Relaxed structures from a DFT study of these cases:
- the added Mo atom (originally bonded to 4 Mo) carrying 1 HCOO on Mo(110) with an adatom
- the reaction Mo(HCOO)* + HCOOH(g) → Mo(HCOO)2* + 0.5 H2(g) at the added Mo atom (originally bonded to 4 Mo) on Mo(110) with an adatom
- the reaction Mo(HCOO)2* → Mo(HCOO)2(g) at the added Mo atom (originally bonded to 4 Mo) on Mo(110) with an adatom
- the reaction Mo* + 2 HCOOH(g) → Mo(HCOO)2(g) + H2(g) at the added Mo atom (originally bonded to 4 Mo) on Mo(110) with an adatom
- the etch reaction Mo(s) + 2 HCOOH(g) → Mo(HCOO)2(g) + H2(g) of bulk Mo (Im-3m)
- the added Mo atom (originally bonded to 4 Mo) carrying 2 HCOO on Mo(110) with an adatom

They can include metastable forms and reference structures, such as a clean host or a free molecule. Learned potentials proposed many of the starting structures, and made any amorphous part.

A slab (2 C, 2 H, 76 Mo and 4 O atoms, net moment 0.7 μB), relaxed in r2SCAN+rVV10 with the first 25 atoms held:
84
Lattice="15.7201 0 0 7.8601 11.1158 0 0 0 25" pbc="T T F"
Mo 0 0 6
Mo 3.144 0 6
Mo 6.288 0 6
Mo 9.432 0 6
Mo 12.576 0 6
Mo 1.572 2.223 6
Mo 4.716 2.223 6
Mo 7.86 2.223 6
Mo 11.004 2.223 6
Mo 14.148 2.223 6
Mo 3.144 4.446 6
Mo 6.288 4.446 6
Mo 9.432 4.446 6
Mo 12.576 4.446 6
Mo 15.72 4.446 6
Mo 4.716 6.67 6
Mo 7.86 6.67 6
Mo 11.004 6.67 6
Mo 14.148 6.67 6
Mo 17.292 6.67 6
Mo 6.288 8.893 6
Mo 9.432 8.893 6
Mo 12.576 8.893 6
Mo 15.72 8.893 6
Mo 18.864 8.893 6
Mo 1.572 0 8.132
Mo 7.855 -0.001 8.132
Mo 11.005 0.013 8.144
Mo 14.139 0.008 8.146
Mo 3.148 2.22 8.15
Mo 6.28 2.216 8.147
Mo 9.408 2.23 8.124
Mo 15.734 2.208 8.107
Mo 7.807 4.447 8.097
Mo 14.185 4.446 8.144
Mo 17.307 4.446 8.139
Mo 6.28 6.676 8.147
Mo 9.408 6.663 8.125
Mo 15.734 6.685 8.107
Mo 18.868 6.673 8.15
Mo 7.855 8.893 8.132
Mo 11.005 8.879 8.143
Mo 14.139 8.885 8.146
Mo 17.292 8.892 8.132
Mo 20.439 8.901 8.142
Mo 12.579 11.107 8.142
Mo 12.583 2.242 8.178
Mo 4.7 4.446 8.157
Mo 11.026 4.446 8.153
Mo 12.584 6.65 8.178
Mo 15.79 4.446 10.216
Mo 9.422 0.004 10.279
Mo 12.561 0.012 10.341
Mo 15.721 0.004 10.281
Mo 1.584 2.209 10.268
Mo 4.71 2.21 10.298
Mo 7.82 2.189 10.282
Mo 14.213 2.19 10.34
Mo 3.163 4.447 10.297
Mo 6.274 4.446 10.27
Mo 9.355 4.446 10.304
Mo 7.82 6.703 10.282
Mo 14.213 6.704 10.34
Mo 17.304 6.684 10.268
Mo 20.43 6.683 10.298
Mo 9.422 8.888 10.279
Mo 12.56 8.88 10.341
Mo 15.721 8.889 10.281
Mo 18.866 8.919 10.28
Mo 21.996 8.916 10.294
Mo 11.005 11.089 10.28
Mo 14.136 11.092 10.293
Mo 10.912 2.135 10.426
Mo 10.912 6.757 10.426
Mo 12.662 4.446 10.482
O 13.338 2.915 12.069
O 13.338 5.976 12.069
C 12.38 1.916 12.169
Mo 10.782 4.446 12.197
C 12.379 6.975 12.169
O 11.126 2.434 12.507
O 11.125 6.457 12.507
H 12.66 1.114 12.86
H 12.66 7.777 12.861

A slab (2 C, 2 H, 76 Mo and 4 O atoms), relaxed in r2SCAN+rVV10 with the first 25 atoms held:
84
Lattice="15.7201 0 0 7.8601 11.1158 0 0 0 25" pbc="T T F"
Mo 0 0 6
Mo 3.144 0 6
Mo 6.288 0 6
Mo 9.432 0 6
Mo 12.576 0 6
Mo 1.572 2.223 6
Mo 4.716 2.223 6
Mo 7.86 2.223 6
Mo 11.004 2.223 6
Mo 14.148 2.223 6
Mo 3.144 4.446 6
Mo 6.288 4.446 6
Mo 9.432 4.446 6
Mo 12.576 4.446 6
Mo 15.72 4.446 6
Mo 4.716 6.67 6
Mo 7.86 6.67 6
Mo 11.004 6.67 6
Mo 14.148 6.67 6
Mo 17.292 6.67 6
Mo 6.288 8.893 6
Mo 9.432 8.893 6
Mo 12.576 8.893 6
Mo 15.72 8.893 6
Mo 18.864 8.893 6
Mo 1.57 0.009 8.139
Mo 4.727 0.006 8.137
Mo 7.864 0.003 8.135
Mo 11.007 0.001 8.145
Mo 6.294 2.224 8.147
Mo 9.424 2.222 8.14
Mo 15.734 2.215 8.109
Mo 7.834 4.446 8.116
Mo 10.995 4.447 8.117
Mo 14.2 4.446 8.111
Mo 17.311 4.446 8.141
Mo 6.294 6.669 8.147
Mo 9.424 6.671 8.139
Mo 15.734 6.677 8.109
Mo 7.864 8.89 8.135
Mo 11.007 8.892 8.144
Mo 17.291 8.884 8.139
Mo 20.447 8.887 8.137
Mo 14.146 0.017 8.156
Mo 3.152 2.226 8.15
Mo 12.579 2.216 8.157
Mo 4.713 4.446 8.158
Mo 12.579 6.677 8.157
Mo 18.871 6.666 8.15
Mo 14.146 8.876 8.156
Mo 12.624 4.447 10.2
Mo 15.736 4.447 10.228
Mo 3.133 0.007 10.28
Mo 9.423 0.005 10.287
Mo 15.721 0.012 10.268
Mo 1.569 2.215 10.279
Mo 4.714 2.216 10.299
Mo 7.857 2.21 10.279
Mo 3.152 4.447 10.291
Mo 6.31 4.446 10.273
Mo 9.473 4.447 10.339
Mo 7.857 6.683 10.279
Mo 17.289 6.678 10.28
Mo 20.434 6.677 10.299
Mo 9.423 8.887 10.287
Mo 12.554 8.919 10.304
Mo 15.721 8.881 10.268
Mo 18.854 8.886 10.28
Mo 21.997 8.909 10.287
Mo 14.137 11.099 10.287
Mo 20.414 11.089 10.304
Mo 10.971 2.13 10.431
Mo 10.971 6.763 10.431
Mo 14.165 2.199 10.513
Mo 14.165 6.695 10.513
Mo 11.26 4.446 12.119
C 12.541 1.626 12.23
C 12.539 7.268 12.23
O 13.727 2.231 12.445
O 13.726 6.662 12.445
O 11.405 2.404 12.485
O 11.404 6.489 12.485
H 12.443 0.651 12.74
H 12.442 8.243 12.741

A slab (2 C, 2 H, 76 Mo and 4 O atoms), relaxed in r2SCAN+rVV10 with the first 25 atoms held:
84
Lattice="15.7201 0 0 7.8601 11.1158 0 0 0 25" pbc="T T F"
Mo 0 0 6
Mo 3.144 0 6
Mo 6.288 0 6
Mo 9.432 0 6
Mo 12.576 0 6
Mo 1.572 2.223 6
Mo 4.716 2.223 6
Mo 7.86 2.223 6
Mo 11.004 2.223 6
Mo 14.148 2.223 6
Mo 3.144 4.446 6
Mo 6.288 4.446 6
Mo 9.432 4.446 6
Mo 12.576 4.446 6
Mo 15.72 4.446 6
Mo 4.716 6.67 6
Mo 7.86 6.67 6
Mo 11.004 6.67 6
Mo 14.148 6.67 6
Mo 17.292 6.67 6
Mo 6.288 8.893 6
Mo 9.432 8.893 6
Mo 12.576 8.893 6
Mo 15.72 8.893 6
Mo 18.864 8.893 6
Mo 1.572 0.003 8.142
Mo 14.141 -0.001 8.138
Mo 6.297 2.215 8.148
Mo 12.583 2.238 8.146
Mo 15.714 2.216 8.135
Mo 7.821 4.45 8.091
Mo 17.298 4.439 8.147
Mo 14.175 4.458 8.137
Mo 6.283 6.675 8.141
Mo 9.412 6.667 8.125
Mo 15.73 6.684 8.116
Mo 18.862 6.669 8.144
Mo 7.86 8.896 8.132
Mo 11.008 8.883 8.147
Mo 14.144 8.894 8.141
Mo 17.289 8.901 8.128
Mo 20.438 8.887 8.128
Mo 12.581 11.11 8.141
Mo 15.731 11.11 8.145
Mo 11.001 0.011 8.164
Mo 3.144 2.22 8.154
Mo 9.435 2.223 8.155
Mo 4.704 4.442 8.151
Mo 11.027 4.454 8.153
Mo 12.583 6.666 8.17
Mo 15.753 4.414 10.238
Mo 0.011 0.016 10.289
Mo 1.579 2.202 10.303
Mo 4.698 2.209 10.297
Mo 7.787 2.206 10.251
Mo 14.155 2.211 10.285
Mo 3.15 4.44 10.296
Mo 6.272 4.456 10.264
Mo 9.348 4.455 10.308
Mo 7.824 6.702 10.285
Mo 14.215 6.715 10.324
Mo 17.304 6.683 10.258
Mo 20.431 6.676 10.291
Mo 6.288 8.89 10.294
Mo 9.432 8.886 10.279
Mo 12.579 8.861 10.34
Mo 15.742 8.917 10.29
Mo 18.874 8.911 10.281
Mo 11.012 11.107 10.282
Mo 14.145 11.092 10.289
Mo 20.47 11.08 10.261
Mo 11.025 2.3 10.422
Mo 12.59 4.414 10.432
Mo 10.923 6.756 10.443
Mo 17.34 11.045 10.373
O 13.397 5.895 12.02
O 10.105 1.141 12.082
Mo 10.698 4.368 12.244
C 12.456 6.897 12.173
O 11.211 6.351 12.483
H 12.732 7.657 12.91
C 9.851 1.646 13.223
O 10.152 2.831 13.508
H 9.361 1.017 13.968

A slab (2 C, 2 H, 76 Mo and 4 O atoms), relaxed in r2SCAN+rVV10 with the first 25 atoms held:
84
Lattice="15.7201 0 0 7.8601 11.1158 0 0 0 25" pbc="T T F"
Mo 0 0 6
Mo 3.144 0 6
Mo 6.288 0 6
Mo 9.432 0 6
Mo 12.576 0 6
Mo 1.572 2.223 6
Mo 4.716 2.223 6
Mo 7.86 2.223 6
Mo 11.004 2.223 6
Mo 14.148 2.223 6
Mo 3.144 4.446 6
Mo 6.288 4.446 6
Mo 9.432 4.446 6
Mo 12.576 4.446 6
Mo 15.72 4.446 6
Mo 4.716 6.67 6
Mo 7.86 6.67 6
Mo 11.004 6.67 6
Mo 14.148 6.67 6
Mo 17.292 6.67 6
Mo 6.288 8.893 6
Mo 9.432 8.893 6
Mo 12.576 8.893 6
Mo 15.72 8.893 6
Mo 18.864 8.893 6
Mo 1.574 0.005 8.14
Mo 4.727 0.003 8.132
Mo 6.302 2.222 8.147
Mo 12.588 2.221 8.125
Mo 15.714 2.215 8.139
Mo 17.298 4.442 8.146
Mo 7.834 4.45 8.101
Mo 11.017 4.455 8.136
Mo 14.175 4.467 8.131
Mo 6.291 6.67 8.145
Mo 9.424 6.666 8.13
Mo 15.737 6.671 8.111
Mo 18.868 6.667 8.147
Mo 7.866 8.893 8.133
Mo 11.013 8.888 8.148
Mo 17.286 8.899 8.14
Mo 20.439 8.885 8.131
Mo 15.727 11.11 8.142
Mo 22.004 11.111 8.134
Mo 10.998 0.004 8.159
Mo 3.144 2.223 8.153
Mo 9.435 2.216 8.158
Mo 4.707 4.445 8.153
Mo 12.585 6.671 8.161
Mo 14.149 8.876 8.16
Mo 7.807 2.225 10.246
Mo 15.716 4.448 10.248
Mo 0.017 0.009 10.295
Mo 3.146 0.011 10.287
Mo 1.578 2.205 10.301
Mo 4.701 2.21 10.295
Mo 14.163 2.177 10.285
Mo 3.143 4.439 10.294
Mo 12.562 4.374 10.333
Mo 6.292 4.454 10.273
Mo 9.413 4.471 10.344
Mo 7.849 6.693 10.284
Mo 17.291 6.669 10.268
Mo 20.434 6.674 10.293
Mo 6.288 8.891 10.291
Mo 9.428 8.899 10.271
Mo 12.561 8.913 10.299
Mo 15.734 8.903 10.271
Mo 18.87 8.902 10.279
Mo 14.141 11.106 10.29
Mo 20.469 11.082 10.255
Mo 11.007 2.264 10.378
Mo 10.983 6.732 10.419
Mo 17.329 11.062 10.385
Mo 14.166 6.663 10.487
O 10.158 1.187 12.093
Mo 10.959 4.5 12.246
C 12.517 7.252 12.201
O 13.683 6.609 12.41
O 11.36 6.505 12.48
H 12.448 8.226 12.72
C 10.067 1.736 13.238
O 10.468 2.907 13.458
H 9.624 1.159 14.051

A molecule (2 C, 2 H, 1 Mo and 4 O atoms, net moment 4 μB), relaxed in r2SCAN+rVV10:
9
pbc="F F F"
Mo 0.001 0 0
O 0.234 -0.021 2.145
C 0.976 1.002 2.072
O 1.22 1.512 0.939
H 1.404 1.442 2.981
O -1.221 -1.512 -0.939
C -0.977 -1.001 -2.072
O -0.232 0.02 -2.145
H -1.406 -1.44 -2.981
